Relaxed crystal structures

WGe2 (Pnma), relaxed in revTPSS:
{"group": "Pnma", "cell": {"a": 6.34, "b": 3.435, "c": 8.523}, "sites": [["W", "4c", 0.2493, 0.25, 0.1712], ["Ge", "4c", 0.0633, 0.25, 0.8686], ["Ge", "4c", 0.1344, 0.25, 0.4593]]}
